Relaxed structures from a DFT study of BMe3 adsorbed on bare C54-TiSi2(001)

They can include metastable forms and reference structures, such as a clean host or a free molecule. Learned potentials proposed many of the starting structures, and made any amorphous part.

A slab (64 Si and 32 Ti atoms), relaxed in vdW-DF2 with the first 48 atoms held:
96
Lattice="12.8861 0 0 -1.8106 12.8293 0 0 0 27.729" pbc="T T F"
Si 5.096 0.261 5.135
Ti 2.303 0.802 5.135
Si 12.396 1.342 5.135
Si 9.702 1.865 5.135
Ti 6.909 2.405 5.135
Si 4.116 2.946 5.135
Si 1.421 3.468 5.135
Ti 11.515 4.009 5.135
Si 8.722 4.55 5.135
Si 6.028 5.072 5.135
Ti 3.235 5.613 5.135
Si 0.442 6.154 5.135
Si 10.634 6.676 5.135
Ti 7.841 7.217 5.135
Si 5.048 7.757 5.135
Si 2.354 8.28 5.135
Ti -0.44 8.82 5.135
Si 9.654 9.361 5.135
Si 6.959 9.883 5.135
Ti 4.166 10.424 5.135
Si 1.373 10.964 5.135
Si -1.321 11.486 5.135
Ti 8.773 12.027 5.135
Si 5.979 12.568 5.135
Ti 0 0 7.319
Si 10.093 0.541 7.319
Si 7.399 1.063 7.319
Ti 4.606 1.604 7.319
Si 1.813 2.144 7.319
Si 12.005 2.666 7.319
Ti 9.212 3.207 7.319
Si 6.419 3.749 7.319
Si 3.725 4.27 7.319
Ti 0.931 4.811 7.319
Si 11.025 5.352 7.319
Si 8.331 5.873 7.319
Ti 5.538 6.415 7.319
Si 2.745 6.956 7.319
Si 0.05 7.478 7.319
Ti 10.144 8.019 7.319
Si 7.35 8.559 7.319
Si 4.656 9.081 7.319
Ti 1.864 9.622 7.319
Si -0.929 10.163 7.319
Si 9.262 10.685 7.319
Ti 6.469 11.226 7.319
Si 3.677 11.766 7.319
Si 0.982 12.288 7.319
Si -0.072 3.749 9.45
Si 3.632 0.622 9.476
Si 0.865 1.032 9.542
Ti 11.027 1.598 9.521
Si 8.201 2.195 9.487
Si 5.547 2.606 9.499
Ti 2.722 3.236 9.503
Si 4.535 5.351 9.537
Si 1.925 5.884 9.498
Si 9.204 6.998 9.548
Si 6.579 7.447 9.495
Si 11.091 9.032 9.463
Si 5.662 10.127 9.485
Si 2.716 10.743 9.455
Si 10.216 11.734 9.457
Si 7.261 12.327 9.482
Si 10.206 4.238 9.556
Ti 7.349 4.824 9.562
Ti -0.85 6.381 9.595
Ti 3.721 8.005 9.554
Si 0.998 8.612 9.557
Ti 8.335 9.629 9.609
Ti 0.024 11.234 9.563
Ti 4.602 12.816 9.598
Si 4.118 10.302 11.378
Si 8.779 12.16 11.369
Si 1.08 4.723 11.511
Ti 8.581 0.867 11.602
Si 3.045 1.739 11.609
Ti 0.226 2.363 11.6
Ti 5.195 4.007 11.582
Ti 9.693 5.579 11.644
Ti 6.126 8.778 11.611
Ti 10.733 10.444 11.602
Ti 2.174 12.073 11.598
Si 10.448 2.972 11.728
Si 8.036 3.413 11.7
Si 6.581 6.278 11.715
Si 4.085 6.458 11.738
Ti 1.455 7.255 11.662
Si -1.089 8.124 11.654
Si -0.673 12.745 11.746
Si 5.524 1.451 11.787
Si 9.206 8.148 11.814
Si 0.805 9.796 11.754
Si -0.745 5.947 12.533
Si 8.188 10.125 12.557
Si 4.723 12.319 12.577
